Relaxed structures from a DFT study of these cases:
- bulk polar (Pca21) Hf0.5Zr0.5O2; ordered alloy, stress-free
- bulk bcc Mo; stress-free
- a shorted capacitor of polar (Pca21) Hf0.5Zr0.5O2 (001) between Mo(110) electrodes; 8 cation planes thick, ordered alloy, bcc Mo strained to fit the film, abrupt single-domain model

They can include metastable forms, forms that only their symmetry keeps from distorting, and reference structures, such as a clean host or a free molecule. Many lattices were held, and may come from another functional. Learned potentials proposed many of the starting structures, and made any amorphous part.

A periodic stack of film and electrode (24 Hf, 55 Mo, 93 O and 24 Zr atoms), relaxed in r2SCAN+rVV10 with its third lattice vector free:
196
Lattice="5.2453 0 0 0.0046 15.1053 0 2.4809 -2.6506 31.4646" pbc="T T T"
Hf 5.136 4.997 0.024
O 0.815 1.57 0.573
O 3.425 5.987 0.623
O 3.417 11.027 0.658
O 0.788 11.611 0.743
O 3.499 0.969 0.787
O 0.855 6.578 0.821
O 1.448 3.945 1.055
O 4.035 8.581 1.136
O 4.081 3.602 1.177
O 1.395 9.062 1.153
O 4.034 13.61 1.168
O 1.391 14.1 1.171
Hf 5.431 2.552 2.389
Zr 2.769 4.998 2.413
Zr 2.796 10.037 2.424
Hf 5.433 12.68 2.446
Zr 2.814 -0.107 2.478
Hf 5.43 7.679 2.462
O 1.938 1.611 3.129
O 4.573 0.932 3.228
O 4.535 5.994 3.167
O 1.915 6.657 3.227
O 4.561 11.02 3.212
O 1.937 11.702 3.205
O 1.179 3.96 3.626
O 3.825 3.625 3.674
O 3.853 8.659 3.703
O 1.22 9.031 3.718
O 3.879 13.658 3.732
O 1.23 14.044 3.731
Zr 2.48 2.599 4.941
Hf 5.091 4.957 4.933
Hf 5.095 -0.091 5.001
Zr 2.474 7.656 4.992
Hf 5.092 9.998 4.986
Zr 2.473 12.677 5.01
O 3.331 0.893 5.682
O 0.712 1.604 5.685
O 3.353 5.952 5.68
O 0.713 6.639 5.723
O 3.35 10.983 5.726
O 0.72 11.668 5.753
O 4.061 3.591 6.205
O 1.418 3.978 6.181
O 4.057 8.633 6.259
O 1.412 9.019 6.264
O 4.053 13.65 6.275
O 1.408 14.043 6.274
Zr 2.813 -0.072 7.527
Hf 5.427 2.611 7.47
Zr 2.799 4.968 7.474
Hf 5.435 7.659 7.509
Zr 2.806 10.009 7.534
Hf 5.436 12.692 7.539
O 4.582 0.914 8.218
O 1.953 1.649 8.159
O 4.561 5.979 8.222
O 1.936 6.672 8.233
O 4.565 11.013 8.291
O 1.935 11.7 8.27
O 3.867 3.601 8.73
O 1.224 3.988 8.714
O 3.872 8.643 8.802
O 1.225 9.023 8.81
O 3.881 13.657 8.811
O 1.237 14.054 8.817
Zr 2.48 2.586 9.996
Hf 5.108 4.953 9.984
Hf 5.076 -0.093 10.062
Zr 2.474 7.659 10.05
Hf 5.099 9.999 10.071
Zr 2.473 12.7 10.087
O 3.302 0.857 10.691
O 5.918 1.64 10.651
O 3.362 5.957 10.718
O 5.967 6.63 10.808
O 3.351 10.988 10.811
O 5.979 11.663 10.853
O 4.058 3.6 11.242
O 1.411 3.98 11.222
O 4.06 8.635 11.349
O 1.418 9.015 11.355
O 4.038 13.637 11.363
O 1.399 14.052 11.369
Hf 5.424 2.583 12.482
Zr 2.789 4.962 12.481
Zr 2.831 -0.055 12.629
Hf 5.447 7.657 12.585
Zr 2.813 10.024 12.611
Hf 5.441 12.712 12.625
O 1.999 1.727 13.043
O 4.645 0.84 13.139
O 4.509 6.018 13.343
O 1.948 6.664 13.294
O 4.584 10.996 13.382
O 1.925 11.69 13.431
O 3.853 3.605 13.736
O 1.216 4.007 13.724
O 1.24 -1.022 13.924
O 3.899 8.629 13.898
O 1.27 9.019 13.915
O 3.924 13.612 13.925
Zr 2.419 2.614 14.995
Hf 5.086 4.868 14.999
Zr 2.439 7.598 15.138
Hf 5.062 9.934 15.136
Hf 5.026 -0.04 15.169
Zr 2.431 12.809 15.194
O 3.144 0.779 15.378
O 5.85 1.736 15.455
O 6.089 6.484 15.761
O 3.699 11.298 16.002
O 6.319 11.348 16.15
O 3.993 3.542 16.214
O 1.339 4.055 16.237
O 3.616 6.132 16.19
O 3.827 8.749 16.412
O 3.834 -1.326 16.493
O 6.409 -1.154 16.493
O 6.419 8.794 16.455
Hf 5.045 7.344 17.335
Hf 5.054 12.446 17.44
Hf 5.441 2.697 17.467
Zr 2.441 10.143 17.472
Zr 2.686 0.168 17.557
Zr 2.861 4.658 17.648
O 4.705 0.839 17.677
O 2.191 2.179 17.688
O 4.259 10.653 18.459
Mo 4.949 0.903 19.868
Mo 2.135 2.403 19.856
Mo 4.427 3.8 19.948
Mo 3.981 6.553 19.928
Mo 6.466 7.857 19.911
Mo 3.599 9.174 19.947
Mo 5.981 10.673 19.868
Mo 3.152 12.019 19.884
Mo 6.752 5.181 19.95
Mo 2.659 -0.441 20.137
Mo 5.543 13.406 20.078
Mo 3.546 1.708 22.106
Mo 5.927 3.044 22.07
Mo 3.051 4.435 22.096
Mo 5.459 5.821 22.106
Mo 2.586 7.175 22.087
Mo 5.007 8.587 22.078
Mo 2.151 9.941 22.066
Mo 4.517 11.288 22.102
Mo 6.901 12.644 22.143
Mo 4.046 -1.052 22.17
Mo 6.408 0.368 22.155
Mo 5.464 -1.74 24.31
Mo 2.585 -0.367 24.312
Mo 4.981 1.021 24.29
Mo 2.133 2.403 24.292
Mo 4.498 3.757 24.292
Mo 6.88 5.121 24.28
Mo 4.026 6.499 24.27
Mo 6.423 7.874 24.273
Mo 3.552 9.225 24.256
Mo 5.942 10.61 24.282
Mo 3.09 11.98 24.282
Mo 4.967 8.529 26.434
Mo 2.144 9.92 26.436
Mo 4.515 11.281 26.438
Mo 4.015 -1.032 26.509
Mo 6.404 0.291 26.515
Mo 3.521 1.669 26.461
Mo 5.902 3.047 26.482
Mo 3.083 4.482 26.51
Mo 5.453 5.825 26.489
Mo 2.581 7.173 26.503
Mo 6.873 12.685 26.489
Mo 4.603 3.712 28.512
Mo 5.904 10.504 28.487
Mo 3.165 12.029 28.487
Mo 7.411 2.377 28.562
Mo 6.365 7.952 28.569
Mo 5.5 -1.854 28.726
Mo 4.912 0.89 28.673
Mo 6.858 5.024 28.73
Mo 4.016 6.671 28.698
Mo 3.462 9.22 28.69
Mo 2.426 -0.525 28.768
O 3.829 2.353 29.931
O 6.625 1.068 30.059
O 5.873 6.532 30.072
O 3.196 10.792 30.203
O 5.785 11.664 30.245
O 3.119 5.68 30.284
Zr 5.077 -0.132 31.416
Zr 4.932 4.998 31.366
Hf 7.563 7.344 31.397
Zr 4.912 10.048 31.376
Hf 7.544 12.332 31.352

A periodic stack of film and electrode (24 Hf, 55 Mo, 93 O and 24 Zr atoms), relaxed in r2SCAN+rVV10 with its third lattice vector free:
196
Lattice="5.2453 0 0 0.0046 15.1053 0 -1.2691 6.2819 31.5143" pbc="T T T"
Hf 5.161 15.094 0.023
O 3.451 0.928 0.69
O 3.422 5.987 0.702
O 3.418 10.988 0.672
O 0.773 11.634 0.719
O 0.849 1.586 0.756
O 0.774 6.581 0.769
O 1.432 4.01 1.098
O 4.026 8.591 1.089
O 1.39 9.054 1.134
O 4.059 13.608 1.061
O 4.09 3.558 1.184
O 1.427 14.068 1.199
Hf 0.164 7.67 2.449
Zr 2.788 10.009 2.448
Hf 0.204 2.63 2.482
Zr 2.809 4.999 2.459
Hf 0.18 12.697 2.457
Zr 2.808 15.067 2.467
O 4.589 0.944 3.189
O 1.962 1.647 3.193
O 4.555 5.994 3.207
O 1.926 6.687 3.178
O 4.556 11.019 3.187
O 1.929 11.712 3.165
O 3.874 3.618 3.717
O 1.232 4.01 3.698
O 3.857 8.651 3.686
O 1.213 9.036 3.699
O 3.869 13.682 3.678
O 1.224 14.062 3.723
Zr 2.485 2.63 5.01
Hf -0.152 4.972 4.993
Zr 2.469 7.655 4.993
Hf -0.153 10.009 4.982
Zr 2.475 12.696 4.991
Hf -0.14 15.043 4.995
O 0.707 1.637 5.697
O 3.336 5.947 5.681
O 0.707 6.669 5.705
O 3.342 10.986 5.683
O 0.717 11.694 5.711
O 3.341 16.011 5.672
O 1.404 4.006 6.245
O 4.053 8.637 6.241
O 1.407 9.038 6.242
O 4.056 13.664 6.238
O 4.052 3.601 6.254
O 1.413 14.067 6.254
Hf 0.192 2.641 7.522
Zr 2.811 4.984 7.529
Hf 0.19 7.675 7.516
Zr 2.809 10.017 7.52
Hf 0.195 12.714 7.521
Zr 2.818 15.057 7.528
O 1.965 1.68 8.176
O 4.582 5.974 8.214
O 1.956 6.711 8.189
O 4.574 11.019 8.24
O 1.946 11.724 8.227
O 4.599 16.03 8.2
O 3.887 3.606 8.78
O 1.241 4.018 8.78
O 3.881 8.649 8.782
O 1.24 9.047 8.78
O 3.889 13.674 8.778
O 1.245 14.077 8.786
Hf -0.156 4.973 10.046
Hf -0.139 10.005 10.038
Hf -0.145 15.047 10.046
Zr 2.467 2.638 10.054
Zr 2.474 7.655 10.051
Zr 2.49 12.709 10.064
O 3.315 5.932 10.695
O 0.681 6.704 10.71
O 3.312 15.991 10.668
O 0.686 16.775 10.695
O 3.373 11 10.777
O 0.728 11.684 10.795
O 4.029 3.6 11.308
O 1.385 4.028 11.307
O 4.058 8.65 11.319
O 1.41 9.047 11.322
O 4.059 13.664 11.313
O 1.409 14.075 11.307
Hf 0.194 2.66 12.565
Zr 2.816 4.973 12.588
Hf 0.196 7.664 12.568
Zr 2.823 9.999 12.577
Hf 0.219 12.717 12.581
Zr 2.823 15.091 12.568
O 4.648 15.99 13.145
O 1.998 16.841 13.136
O 4.61 5.938 13.188
O 1.986 6.755 13.158
O 1.978 11.727 13.258
O 4.525 11.087 13.497
O 3.899 3.574 13.837
O 1.248 4.045 13.844
O 3.947 13.683 13.83
O 1.298 14.071 13.823
O 3.906 8.649 13.856
O 1.264 9.066 13.876
Hf -0.161 15.089 15.047
Hf -0.205 4.963 15.097
Zr 2.429 7.584 15.098
Hf -0.139 9.925 15.142
Zr 2.591 12.712 15.068
Zr 2.42 17.775 15.109
O 3.242 15.967 15.507
O 3.21 5.829 15.563
O 0.627 16.821 15.578
O 0.602 6.728 15.671
O 1.068 11.503 15.788
O 3.844 11.25 16.348
O 1.382 13.978 16.254
O 3.936 3.552 16.397
O 1.229 4.073 16.411
O 3.921 8.635 16.36
O 4.025 13.768 16.43
O 1.342 8.968 16.495
Hf 0.211 12.587 17.353
Zr 2.713 15.167 17.528
Hf 0.079 7.675 17.644
Hf 0.13 17.746 17.593
Zr 2.769 4.797 17.682
Zr 2.783 9.918 17.676
O 2.041 17.052 17.84
O -0.643 15.927 17.933
O 4.09 6.202 18.048
O 1.455 6.322 18.412
O 1.7 11.493 18.4
O 1.137 14.051 18.679
Mo 0.696 10.337 20.038
Mo -0.493 15.918 20.034
Mo 2.046 17.372 19.987
Mo 1.436 4.919 20.139
Mo 1.315 7.68 20.134
Mo 3.036 11.812 20.147
Mo 4.016 6.304 20.166
Mo 3.689 9.015 20.154
Mo 4.356 18.658 20.173
Mo 0.036 13.138 20.288
Mo 2.44 14.521 20.293
Mo 0.148 5.61 22.281
Mo 2.546 6.979 22.283
Mo -0.29 8.353 22.293
Mo 2.065 9.742 22.287
Mo -0.779 11.074 22.294
Mo 1.576 12.434 22.313
Mo 3.955 13.842 22.33
Mo 1.07 15.246 22.293
Mo 3.458 16.595 22.259
Mo 0.629 17.939 22.254
Mo 2.983 19.335 22.281
Mo 1.574 4.904 24.446
Mo 3.965 6.283 24.473
Mo 1.104 7.664 24.469
Mo 3.483 9.038 24.481
Mo 0.623 10.399 24.476
Mo 3.007 11.778 24.505
Mo 0.137 13.143 24.488
Mo 2.515 14.528 24.489
Mo -0.338 15.914 24.483
Mo 2.054 17.274 24.456
Mo -0.818 18.625 24.455
Mo 0.144 5.573 26.599
Mo 2.521 6.977 26.631
Mo -0.346 8.354 26.665
Mo 2.042 9.704 26.665
Mo -0.841 11.066 26.705
Mo 1.552 12.455 26.692
Mo 3.963 13.845 26.668
Mo 1.11 15.193 26.668
Mo 3.483 16.561 26.667
Mo 0.651 17.994 26.658
Mo 3.031 19.325 26.661
Mo 1.066 7.656 28.723
Mo 3.962 6.295 28.763
Mo 2.903 11.799 28.75
Mo 0.048 13.143 28.832
Mo -0.192 15.994 28.759
Mo 2.101 17.252 28.802
Mo -0.847 18.555 28.812
Mo 1.498 20.112 28.786
Mo 3.408 8.993 28.918
Mo 0.545 10.4 28.887
Mo 2.646 14.444 28.885
O 2.317 10.399 30.228
O -0.785 14.632 30.223
O -0.227 20.022 30.181
Zr 1.265 8.876 31.471
Hf 3.857 11.252 31.498
Zr 1.151 13.862 31.465
Hf 3.823 16.29 31.461
Zr 1.182 18.9 31.491
